Relaxed structures from a DFT study of a C dangling bond (backed by three Si) near the interface of SiO2 on the polar faces of 4H-SiC

They can include metastable forms and reference structures, such as a clean host or a free molecule. Learned potentials proposed many of the starting structures, and made any amorphous part.

A reaction's end (C91H9O63Si120, charge +1), relaxed in r2SCAN:
283
Lattice="11.0972 0 0 -0.4268 11.089 0 -0.8096 0.6209 25.9901" pbc="T T T"
C 4.053 4.625 0.493
C 4.918 1.626 0.623
C 3.168 7.61 0.622
C 10.853 0.086 0.747
C 7.967 1.02 0.715
C 1.882 2.371 0.745
C 0.967 5.29 0.716
C 6.154 6.847 0.685
C 8.272 9.01 0.682
C 2.3 10.539 0.736
C 10.017 3.039 0.773
C 7.031 3.874 0.754
C 9.177 6.05 0.804
C 0.175 8.268 0.793
C 5.299 9.802 0.765
Si 3.62 2.893 1.23
Si 2.748 5.835 1.173
Si 6.596 2.16 1.323
Si 5.734 5.113 1.284
Si 7.848 7.302 1.347
Si 4.878 8.069 1.328
Si 1.886 8.788 1.343
Si 7.031 10.304 1.266
Si 1.457 0.659 1.374
Si 0.605 3.571 1.381
Si 8.732 4.303 1.383
Si -0.233 6.563 1.433
Si 9.975 9.47 1.377
Si 4.038 11.034 1.352
Si 9.625 1.359 1.491
C 2.747 5.83 3.118
C 1.465 0.654 3.243
C 6.593 2.134 3.211
C 3.617 2.886 3.151
C 5.726 5.097 3.18
C 7.872 7.306 3.223
C 4.876 8.059 3.205
C 1.901 8.792 3.22
C 9.996 9.507 3.247
C 7.031 10.297 3.179
C 4.028 11.023 3.222
C 9.602 1.373 3.317
C 0.617 3.597 3.253
C 8.733 4.341 3.251
C -0.226 6.557 3.281
Si 5.309 3.373 3.833
Si 2.339 4.114 3.82
Si 7.435 5.58 3.85
Si 4.447 6.327 3.819
Si 6.589 8.557 3.834
Si 6.169 0.416 3.851
Si 3.182 1.168 3.851
Si 0.208 1.885 3.916
Si 8.294 2.619 3.883
Si 10.441 4.83 3.89
Si 1.493 7.057 3.85
Si 9.577 7.789 3.887
Si 3.604 9.292 3.86
Si 0.615 10.012 3.876
Si 8.722 10.737 3.894
C 6.167 0.406 5.741
C 3.182 1.161 5.749
C 5.312 3.369 5.732
C 2.342 4.114 5.727
C 7.44 5.585 5.737
C 4.452 6.332 5.72
C 1.491 7.063 5.741
C 6.588 8.555 5.729
C 3.605 9.293 5.75
C 0.2 1.886 5.786
C 8.295 2.619 5.76
C 10.441 4.838 5.764
C 9.582 7.797 5.764
C 0.619 10.019 5.765
C 8.722 10.744 5.771
Si 1.48 0.658 6.403
Si 9.577 1.385 6.386
Si 6.584 2.127 6.375
Si 3.612 2.882 6.384
Si 0.639 3.618 6.382
Si 8.726 4.35 6.372
Si 5.728 5.1 6.359
Si 2.761 5.834 6.382
Si -0.218 6.568 6.373
Si 7.863 7.316 6.364
Si 4.883 8.056 6.37
Si 1.906 8.788 6.389
Si 10.008 9.521 6.4
Si 7.013 10.267 6.394
Si 4.035 11.015 6.388
C 8.73 4.351 8.246
C 5.726 5.104 8.241
C -0.214 6.575 8.246
C 7.861 7.326 8.237
C 1.479 0.663 8.289
C 9.576 1.385 8.255
C 6.581 2.12 8.256
C 3.613 2.878 8.281
C 0.644 3.621 8.257
C 2.758 5.835 8.277
C 4.886 8.057 8.263
C 1.906 8.791 8.277
C 10.01 9.529 8.28
C 7.013 10.273 8.283
C 4.034 11.014 8.282
Si 6.992 3.852 8.841
Si 9.161 6.108 8.832
Si 7.873 0.911 8.919
Si 4.882 1.646 8.941
Si 1.909 2.395 8.928
Si 10.038 3.101 8.854
Si 4.033 4.602 8.92
Si 1.052 5.34 8.915
Si 6.163 6.825 8.893
Si 3.188 7.56 8.92
Si 0.197 8.295 8.906
Si 8.296 9.04 8.908
Si 5.308 9.778 8.925
Si 2.331 10.517 8.919
Si -0.664 11.26 8.912
C 10.05 3.092 10.715
C 6.984 3.845 10.691
C 9.161 6.116 10.681
C 7.878 0.919 10.828
C 1.907 2.405 10.833
C 4.038 4.605 10.826
C 1.051 5.339 10.824
C 6.166 6.826 10.79
C 3.193 7.564 10.825
C 0.194 8.292 10.796
C 8.295 9.042 10.803
C 5.309 9.78 10.829
C 2.327 10.52 10.807
C -0.668 11.27 10.803
C 4.88 1.646 10.869
Si 8.732 4.351 11.112
Si 1.472 0.671 11.419
Si 5.771 5.089 11.398
Si -0.258 6.558 11.409
Si 7.881 7.296 11.401
Si 1.897 8.796 11.429
Si 10.013 9.539 11.408
Si 9.587 1.423 11.46
Si 6.606 2.16 11.458
Si 3.601 2.897 11.506
Si 0.604 3.618 11.464
Si 2.764 5.84 11.462
Si 4.902 8.057 11.473
Si 7.02 10.276 11.45
Si 4.022 10.995 11.487
C 8.739 4.338 12.836
C 1.477 0.675 13.277
C 5.815 5.079 13.28
C -0.285 6.533 13.313
C 7.901 7.27 13.301
C 1.879 8.794 13.306
C 10.016 9.557 13.278
C 7.021 10.279 13.341
C 9.585 1.452 13.438
C 6.62 2.175 13.391
C 0.566 3.624 13.419
C 2.783 5.857 13.367
C 4.92 8.054 13.418
C 4.02 10.979 13.411
C 3.583 2.918 13.471
Si 7.636 5.436 13.813
Si 8.356 2.877 13.893
Si 10.195 4.791 13.865
Si 4.553 6.297 13.933
Si 1.422 7.07 13.91
Si 9.596 7.814 13.868
Si 0.618 10.043 13.9
Si 8.73 10.779 13.942
Si 6.169 0.429 13.976
Si 3.164 1.145 13.974
Si 0.225 1.873 14.003
Si 5.348 3.411 13.973
Si 6.663 8.527 13.983
Si 3.558 9.215 14.045
Si 2.248 4.194 14.051
C 8.719 4.404 15.162
H 1.267 7.143 15.358
O 9.54 7.954 15.501
O 6.054 0.445 15.595
O 2.958 1.027 15.609
O 5.511 3.623 15.608
O 4.785 6.163 15.566
O 6.993 8.574 15.62
O 0.673 10.211 15.55
O 8.738 10.531 15.578
O 0.427 1.659 15.668
O 2 4.485 15.67
O 3.334 8.948 15.668
Si 8.493 9.022 16.15
Si 1.531 0.546 16.233
H 8.701 4.446 16.247
Si 5.186 4.915 16.53
H 10.395 1.751 17.098
Si 2.404 5.138 17.105
O 2.454 6.756 17.118
Si 3.094 8.25 17.127
Si 6.212 0.77 17.154
O 7.438 1.81 17.326
O 3.883 4.568 17.427
O 6.277 5.295 17.659
O 8.77 8.992 17.724
O 4.876 1.48 17.759
O 4.556 8.192 17.807
O 1.215 11.508 17.841
O 6.076 10.434 17.888
O 10.01 1.547 17.963
O 2.108 9.112 18.091
O 1.496 4.587 18.329
Si 8.602 2.18 18.382
O 8.726 3.8 18.524
O 8.962 6.514 18.709
Si 5.587 9.089 18.653
Si 8.407 8.017 18.955
Si 1.499 10.339 18.95
O 6.799 8.106 19.081
Si 4.562 2.243 19.159
O 2.999 2.626 19.326
Si 5.882 5.066 19.254
O 5.496 3.509 19.433
Si 8.699 5.106 19.481
Si 1.882 3.732 19.661
H 4.832 5.963 19.726
O 0.1 10.023 19.707
O 8.161 1.484 19.784
O 4.861 9.57 20.004
O 7.228 5.265 20.137
O 0.533 3.024 20.223
O 2.517 10.7 20.182
O 4.991 1.187 20.302
O 9.082 8.6 20.308
O 9.797 4.905 20.647
Si 4.072 10.792 20.674
Si 10.088 9.738 20.831
O 2.414 4.721 20.871
Si 8.664 1.217 21.282
Si -0.519 3.647 21.298
O 9.266 11.036 21.338
O 9.523 2.516 21.75
O 1.02 6.778 21.746
O 7.359 0.968 22.232
Si 1.636 5.318 22.161
O -0.267 9.147 22.201
O 4.512 10.704 22.237
O 0.4 4.287 22.501
Si 0.158 7.67 22.778
Si 5.623 11.551 23.07
O 9.931 6.828 23.201
O 2.517 5.599 23.496
H -0.106 10.443 23.492
O 5.226 1.596 23.856
O 8.852 4.446 24.079
O 1.091 7.934 24.079
O 3.983 3.692 24.172
O -0.023 11.107 24.239
O 2.594 1.547 24.336
O 9.848 2.032 24.317
O 5.074 5.957 24.305
O 3.922 8.147 24.258
O 6.658 8.234 24.255
O 2.367 10.07 24.289
O 8.698 10.364 24.308
O 6.159 10.656 24.296
Si 9.582 5.878 24.462
Si 3.645 5.184 24.591
Si 4.047 2.214 24.737
Si 5.315 7.482 24.81
Si 2.437 8.514 24.772
Si 7.287 9.649 24.826
Si 1.566 11.28 24.922
Si 9.541 11.626 24.912
Si 8.832 3.12 25.037
O 7.519 2.076 25.299
O -0.101 5.669 25.272
O 8.525 6.745 25.343
H 0.99 3.017 25.64
H 6.258 4.494 25.648
H -0.66 8.821 25.69
H 4.469 10.432 25.662

A reaction's end (C91H9O63Si120, charge +1), relaxed in r2SCAN under constraints:
283
Lattice="11.0972 0 0 -0.4268 11.089 0 -0.8096 0.6209 25.9901" pbc="T T T"
C 4.059 4.619 0.506
C 4.925 1.623 0.622
C 3.172 7.606 0.628
C 10.848 0.087 0.74
C 7.955 1.019 0.723
C 1.884 2.364 0.735
C 0.961 5.282 0.709
C 6.152 6.845 0.681
C 0.193 8.249 0.717
C 8.273 9.006 0.68
C 2.319 10.542 0.726
C 10.007 3.032 0.76
C 7.026 3.871 0.76
C 9.164 6.044 0.802
C 5.301 9.798 0.763
Si 3.621 2.879 1.228
Si 2.751 5.819 1.177
Si 6.59 2.157 1.334
Si 5.737 5.11 1.291
Si 7.846 7.306 1.345
Si 4.891 8.072 1.336
Si 1.892 8.816 1.325
Si 7.032 10.305 1.263
Si 4.034 11.032 1.344
Si 1.455 0.645 1.36
Si 0.599 3.554 1.364
Si 8.728 4.293 1.383
Si -0.242 6.556 1.415
Si 9.978 9.478 1.361
Si 9.627 1.345 1.482
C 3.615 2.884 3.148
C 2.744 5.829 3.112
C 1.465 0.654 3.236
C 6.588 2.136 3.218
C 0.614 3.597 3.238
C 8.73 4.34 3.248
C 5.724 5.098 3.183
C 7.868 7.306 3.221
C 4.873 8.058 3.205
C 1.892 8.79 3.202
C 9.997 9.503 3.235
C 7.029 10.296 3.176
C 4.029 11.022 3.219
C 9.598 1.374 3.312
C -0.229 6.564 3.261
Si 3.18 1.165 3.845
Si 5.305 3.372 3.834
Si 2.335 4.109 3.813
Si 7.434 5.58 3.848
Si 4.445 6.326 3.818
Si 1.488 7.058 3.838
Si 6.588 8.559 3.833
Si 6.166 0.416 3.85
Si 0.206 1.883 3.907
Si 8.293 2.617 3.881
Si 10.439 4.83 3.877
Si 9.574 7.791 3.879
Si 3.6 9.296 3.85
Si 0.612 10.016 3.867
Si 8.722 10.738 3.885
C 6.164 0.407 5.739
C 3.179 1.163 5.744
C 5.308 3.371 5.73
C 2.338 4.116 5.719
C 7.437 5.586 5.734
C 4.448 6.333 5.715
C 1.487 7.065 5.729
C 6.584 8.556 5.725
C 3.6 9.294 5.741
C 0.197 1.889 5.777
C 8.292 2.621 5.757
C 10.439 4.841 5.752
C 9.579 7.798 5.755
C 0.616 10.02 5.757
C 8.72 10.744 5.763
Si 1.477 0.661 6.395
Si 9.575 1.386 6.379
Si 6.581 2.128 6.372
Si 3.608 2.884 6.379
Si 0.635 3.62 6.374
Si 8.723 4.352 6.366
Si 5.725 5.101 6.356
Si 2.757 5.835 6.375
Si -0.222 6.57 6.365
Si 7.86 7.318 6.358
Si 4.878 8.058 6.364
Si 1.901 8.79 6.381
Si 10.006 9.523 6.392
Si 7.011 10.269 6.389
Si 4.031 11.017 6.382
C 9.573 1.388 8.248
C 0.64 3.625 8.249
C 8.727 4.354 8.239
C 5.722 5.108 8.235
C -0.217 6.578 8.238
C 7.858 7.329 8.23
C 1.475 0.666 8.281
C 6.577 2.123 8.251
C 3.609 2.882 8.275
C 2.754 5.838 8.27
C 4.881 8.061 8.256
C 1.902 8.793 8.269
C 10.007 9.532 8.273
C 7.01 10.276 8.277
C 4.03 11.017 8.276
Si 10.035 3.104 8.848
Si 6.988 3.855 8.835
Si 9.158 6.112 8.825
Si 7.87 0.915 8.912
Si 4.878 1.649 8.935
Si 1.905 2.398 8.921
Si 4.029 4.606 8.914
Si 1.048 5.344 8.908
Si 6.159 6.829 8.886
Si 3.183 7.563 8.913
Si 0.193 8.298 8.899
Si 8.292 9.044 8.901
Si 5.304 9.781 8.918
Si 2.327 10.52 8.912
Si -0.668 11.263 8.905
C 10.047 3.097 10.708
C 6.981 3.85 10.684
C 9.157 6.121 10.673
C 7.874 0.924 10.821
C 1.903 2.41 10.826
C 4.033 4.61 10.82
C 1.046 5.344 10.817
C 6.161 6.831 10.782
C 3.188 7.569 10.819
C 0.189 8.296 10.788
C 8.291 9.047 10.795
C 5.305 9.785 10.821
C 2.322 10.525 10.799
C -0.672 11.275 10.795
C 4.875 1.652 10.862
Si 8.728 4.356 11.106
Si 1.468 0.676 11.411
Si 5.766 5.094 11.392
Si -0.262 6.563 11.401
Si 7.877 7.301 11.393
Si 1.892 8.801 11.422
Si 10.009 9.545 11.399
Si 7.015 10.282 11.442
Si 9.583 1.428 11.452
Si 6.601 2.166 11.451
Si 3.596 2.903 11.5
Si 0.6 3.624 11.459
Si 2.759 5.845 11.457
Si 4.897 8.062 11.465
Si 4.017 11 11.479
C 8.735 4.344 12.829
C 1.472 0.682 13.269
C 5.81 5.085 13.273
C -0.29 6.539 13.305
C 7.895 7.277 13.291
C 1.873 8.801 13.297
C 10.012 9.564 13.269
C 7.015 10.286 13.332
C 9.58 1.459 13.428
C 6.615 2.182 13.384
C 0.562 3.631 13.415
C 2.778 5.863 13.364
C 4.914 8.06 13.409
C 4.015 10.985 13.402
C 3.579 2.925 13.464
Si 7.631 5.443 13.805
Si 8.351 2.884 13.886
Si 10.19 4.798 13.859
Si 4.549 6.304 13.928
Si 1.416 7.077 13.904
Si 9.591 7.821 13.857
Si 0.613 10.05 13.893
Si 8.725 10.787 13.93
Si 6.163 0.436 13.969
Si 3.159 1.152 13.965
Si 0.22 1.879 13.997
Si 5.343 3.417 13.967
Si 6.657 8.534 13.972
Si 3.552 9.223 14.035
Si 2.243 4.2 14.052
C 8.714 4.412 15.154
H 1.258 7.151 15.351
O 9.532 7.962 15.49
O 0.668 10.22 15.543
O 6.045 0.458 15.588
O 2.956 1.036 15.599
O 5.507 3.631 15.601
O 4.786 6.171 15.56
O 6.984 8.583 15.607
O 8.731 10.542 15.564
O 0.422 1.667 15.661
O 1.996 4.487 15.675
O 3.324 8.957 15.656
Si 8.484 9.032 16.133
Si 1.528 0.557 16.224
H 8.693 4.454 16.24
Si 5.187 4.922 16.525
Si 6.21 0.783 17.146
H 10.394 1.753 17.104
Si 2.406 5.147 17.107
O 2.447 6.764 17.106
Si 3.079 8.262 17.115
O 7.439 1.821 17.312
O 3.886 4.58 17.425
O 6.282 5.299 17.651
O 8.759 9.005 17.704
O 1.648 0.439 17.831
O 4.877 1.494 17.759
O 4.54 8.205 17.793
O 6.071 10.444 17.876
O 10.007 1.555 17.97
O 2.089 9.122 18.075
Si 8.596 2.192 18.376
O 1.513 4.613 18.353
O 8.735 3.813 18.515
Si 5.577 9.097 18.636
O 8.965 6.528 18.691
Si 8.39 8.027 18.929
Si 1.49 10.352 18.938
O 6.781 8.097 19.043
Si 4.572 2.252 19.163
Si 5.894 5.071 19.248
O 3.015 2.654 19.344
O 5.516 3.513 19.431
Si 8.71 5.122 19.468
Si 1.896 3.754 19.683
H 4.84 5.963 19.722
O 0.083 10.043 19.674
O 8.137 1.508 19.776
O 4.862 9.575 19.993
O 7.241 5.279 20.13
O 0.547 3.042 20.238
O 2.515 10.701 20.167
O 4.99 1.19 20.302
O 9.044 8.63 20.275
O 9.817 4.932 20.632
Si 4.068 10.793 20.668
Si 10.068 9.757 20.798
O 2.413 4.738 20.913
Si 8.655 1.229 21.27
Si -0.523 3.66 21.295
O 9.25 11.052 21.301
O 9.507 2.54 21.726
O 1.073 6.803 21.858
O -0.296 9.081 22.107
O 7.354 0.971 22.22
Si 1.641 5.303 22.218
O 4.512 10.697 22.23
O 0.377 4.304 22.517
Si 0.044 7.662 22.718
Si 5.623 11.553 23.059
O 9.869 6.803 23.196
O 2.491 5.601 23.569
O 5.234 1.608 23.83
O 8.806 4.425 24.073
O 4 3.693 24.179
O 0.928 7.976 24.219
O 3.914 8.13 24.228
O 6.652 8.246 24.249
O 2.625 1.541 24.328
O 9.767 2.013 24.295
O 5.074 5.957 24.306
O 2.348 10.073 24.279
O 8.703 10.348 24.314
O 6.152 10.662 24.293
O -0.013 11.195 24.317
Si 9.525 5.842 24.463
Si 3.658 5.173 24.62
Si 4.058 2.204 24.73
Si 5.327 7.479 24.806
Si 2.504 8.582 24.823
Si 7.295 9.667 24.817
Si 1.487 11.302 24.879
Si 9.62 11.608 24.867
Si 8.788 3.09 25.029
H 0.329 8.055 25.014
O 7.448 2.105 25.312
O -0.132 5.714 25.253
O 8.481 6.725 25.336
H 0.998 2.997 25.629
H -0.806 8.969 25.631
H 6.251 4.482 25.655
H 4.478 10.437 25.659

A reaction's end (C91H9O63Si120, charge +1), relaxed in r2SCAN:
283
Lattice="11.0972 0 0 -0.4268 11.089 0 -0.8096 0.6209 25.9901" pbc="T T T"
C 4.068 4.628 0.496
C 3.18 7.625 0.61
C 7.968 1.039 0.732
C 4.935 1.635 0.65
C 0.981 5.3 0.731
C 6.158 6.864 0.706
C 8.28 9.039 0.7
C 2.325 10.563 0.75
C 10.86 0.116 0.756
C 1.892 2.383 0.753
C 10.019 3.054 0.768
C 7.036 3.888 0.764
C 9.18 6.069 0.808
C 0.188 8.293 0.784
C 5.311 9.82 0.779
Si 3.63 2.894 1.239
Si 2.769 5.853 1.168
Si 6.598 2.172 1.347
Si 5.738 5.121 1.299
Si 4.875 8.095 1.339
Si 1.905 8.823 1.335
Si 7.031 10.331 1.286
Si 1.47 0.663 1.38
Si 0.613 3.573 1.386
Si 8.737 4.3 1.383
Si -0.207 6.594 1.424
Si 7.844 7.34 1.362
Si 9.996 9.51 1.38
Si 4.038 11.045 1.366
Si 9.639 1.364 1.494
C 2.755 5.844 3.115
C 6.6 2.151 3.228
C 3.624 2.899 3.159
C 8.74 4.359 3.247
C 5.732 5.111 3.189
C 7.882 7.319 3.225
C 4.881 8.073 3.213
C 1.909 8.806 3.22
C 7.038 10.313 3.192
C 4.038 11.036 3.239
C 1.474 0.67 3.254
C 9.608 1.391 3.323
C 0.622 3.61 3.254
C -0.224 6.573 3.269
C 10.005 9.523 3.252
Si 5.313 3.385 3.845
Si 2.346 4.126 3.822
Si 4.451 6.341 3.825
Si 1.501 7.074 3.845
Si 6.592 8.574 3.841
Si 6.173 0.431 3.865
Si 3.189 1.179 3.86
Si 0.216 1.896 3.922
Si 8.302 2.632 3.889
Si 10.449 4.844 3.889
Si 7.44 5.592 3.854
Si 9.587 7.809 3.889
Si 3.609 9.309 3.868
Si 0.625 10.028 3.88
Si 8.731 10.754 3.901
C 5.316 3.381 5.739
C 2.345 4.127 5.728
C 7.445 5.597 5.738
C 4.456 6.344 5.723
C 1.494 7.074 5.737
C 6.593 8.566 5.732
C 6.173 0.418 5.751
C 3.187 1.174 5.757
C 0.204 1.899 5.79
C 8.3 2.634 5.764
C 10.445 4.852 5.761
C 9.587 7.809 5.763
C 3.609 9.304 5.756
C 0.625 10.031 5.769
C 8.727 10.757 5.775
Si 1.484 0.67 6.407
Si 9.582 1.398 6.39
Si 6.588 2.14 6.381
Si 3.615 2.894 6.389
Si 0.642 3.63 6.383
Si 8.73 4.363 6.375
Si 5.731 5.112 6.363
Si 2.764 5.845 6.383
Si -0.214 6.58 6.373
Si 7.867 7.328 6.366
Si 4.886 8.068 6.374
Si 1.909 8.799 6.391
Si 10.014 9.534 6.402
Si 7.018 10.28 6.399
Si 4.039 11.027 6.394
C 8.732 4.361 8.247
C 5.728 5.115 8.242
C -0.212 6.585 8.245
C 7.864 7.335 8.237
C 1.48 0.673 8.291
C 9.578 1.395 8.257
C 6.583 2.13 8.259
C 3.614 2.889 8.284
C 0.645 3.632 8.257
C 2.76 5.845 8.277
C 4.888 8.067 8.265
C 1.908 8.799 8.277
C 10.012 9.538 8.281
C 7.016 10.283 8.286
C 4.036 11.024 8.286
Si 6.993 3.862 8.843
Si 9.163 6.117 8.833
Si 7.875 0.921 8.921
Si 4.883 1.656 8.944
Si 1.91 2.405 8.929
Si 10.04 3.11 8.856
Si 4.034 4.612 8.922
Si 1.054 5.35 8.916
Si 6.165 6.834 8.894
Si 3.189 7.569 8.921
Si 0.199 8.304 8.907
Si 8.298 9.049 8.909
Si 5.31 9.787 8.927
Si 2.332 10.526 8.92
Si -0.663 11.27 8.913
C 10.049 3.099 10.715
C 6.984 3.853 10.692
C 9.161 6.123 10.68
C 7.877 0.926 10.828
C 1.906 2.413 10.832
C 4.037 4.614 10.827
C 1.05 5.347 10.823
C 6.166 6.833 10.789
C 3.192 7.571 10.824
C 0.192 8.299 10.794
C 8.295 9.048 10.801
C 5.309 9.787 10.828
C 2.326 10.528 10.805
C -0.669 11.278 10.802
C 4.879 1.654 10.87
Si 8.731 4.359 11.114
Si 1.471 0.679 11.416
Si 5.77 5.097 11.4
Si -0.259 6.565 11.408
Si 7.881 7.303 11.4
Si 1.895 8.803 11.427
Si 10.012 9.546 11.406
Si 7.019 10.283 11.449
Si 9.585 1.429 11.46
Si 6.604 2.168 11.459
Si 3.6 2.905 11.506
Si 0.602 3.626 11.464
Si 2.763 5.848 11.463
Si 4.9 8.064 11.472
Si 4.02 11.002 11.485
C 8.736 4.343 12.837
C 1.473 0.681 13.272
C 5.812 5.084 13.28
C -0.288 6.538 13.309
C 7.898 7.275 13.296
C 1.875 8.8 13.3
C 10.013 9.562 13.275
C 7.018 10.283 13.336
C 9.581 1.456 13.437
C 6.617 2.18 13.391
C 0.562 3.63 13.416
C 2.78 5.862 13.369
C 4.916 8.058 13.414
C 4.016 10.984 13.406
C 3.58 2.925 13.468
Si 7.633 5.442 13.813
Si 8.352 2.882 13.894
Si 10.193 4.797 13.865
Si 4.55 6.302 13.935
Si 1.418 7.077 13.908
Si 9.593 7.819 13.863
Si 0.615 10.049 13.894
Si 8.726 10.782 13.941
Si 6.166 0.43 13.97
Si 3.16 1.151 13.969
Si 0.221 1.878 13.999
Si 5.344 3.415 13.972
Si 6.659 8.531 13.976
Si 3.553 9.219 14.04
Si 2.243 4.198 14.051
C 8.716 4.409 15.162
H 1.256 7.153 15.354
O 9.534 7.954 15.495
O 0.667 10.217 15.541
O 6.053 0.432 15.587
O 2.953 1.035 15.601
O 5.505 3.625 15.606
O 4.781 6.165 15.567
O 6.983 8.572 15.611
O 8.731 10.528 15.576
O 0.419 1.666 15.662
O 1.985 4.479 15.67
O 3.321 8.943 15.658
Si 8.482 9.017 16.144
Si 1.524 0.554 16.223
H 8.697 4.449 16.248
Si 5.175 4.913 16.532
Si 6.206 0.752 17.147
H 10.384 1.737 17.105
Si 2.388 5.13 17.107
O 2.431 6.746 17.109
Si 3.067 8.243 17.114
O 7.433 1.788 17.322
O 3.869 4.565 17.423
O 4.869 1.47 17.736
O 6.263 5.282 17.666
O 8.745 8.968 17.715
O 1.636 0.426 17.825
O 4.528 8.177 17.793
O 6.057 10.414 17.88
O 10.001 1.53 17.97
O 2.074 9.106 18.062
O 1.487 4.579 18.338
Si 8.588 2.153 18.389
O 8.708 3.774 18.534
Si 5.561 9.068 18.639
O 8.934 6.486 18.709
Si 8.375 7.992 18.944
Si 1.457 10.329 18.924
Si 4.54 2.22 19.136
O 6.764 8.072 19.058
O 2.971 2.585 19.281
Si 5.861 5.046 19.259
O 5.462 3.492 19.43
Si 8.678 5.082 19.489
Si 1.866 3.689 19.65
O 0.04 10.022 19.632
H 4.813 5.945 19.731
O 8.136 1.453 19.784
O 4.831 9.547 19.989
O 7.205 5.237 20.147
O 0.507 2.999 20.21
O 2.475 10.674 20.16
O 4.96 1.159 20.276
O 9.032 8.587 20.288
Si 4.027 10.768 20.647
O 9.772 4.877 20.66
Si 10.077 9.702 20.801
O 2.428 4.623 20.888
Si 8.649 1.165 21.279
Si -0.543 3.606 21.294
O 9.24 10.989 21.321
O 9.497 2.478 21.741
O 1.079 6.698 21.743
O -0.223 9.041 22.06
O 7.335 0.914 22.227
Si 1.651 5.234 22.17
O 4.458 10.685 22.211
O 0.376 4.245 22.506
Si 0.234 7.662 22.723
Si 5.593 11.489 23.044
O 9.989 6.815 23.183
O 2.53 5.48 23.515
O 5.247 1.504 23.909
O 1.177 7.926 24.022
O 8.852 4.439 24.07
O 4.169 3.689 24.221
O 6.109 10.49 24.212
O 9.807 2.043 24.313
O 5.08 5.998 24.308
O 3.982 8.231 24.256
O 2.409 10.133 24.33
O 8.704 10.407 24.328
O 0.013 11.222 24.328
O 2.625 1.602 24.365
Si 9.684 5.802 24.381
O 6.808 8.133 24.364
Si 3.685 5.151 24.604
Si 4.088 2.196 24.763
H 7.785 7.258 24.78
Si 5.299 7.504 24.848
Si 2.464 8.58 24.754
Si 7.333 9.709 24.853
Si 1.513 11.331 24.899
Si 9.66 11.638 24.888
Si 8.813 3.101 25.041
O 7.475 2.106 25.314
O -0.082 5.691 25.283
O 8.54 6.708 25.283
H 1.005 3.012 25.648
H 6.249 4.481 25.659
H -0.629 8.882 25.677
H 4.467 10.458 25.678
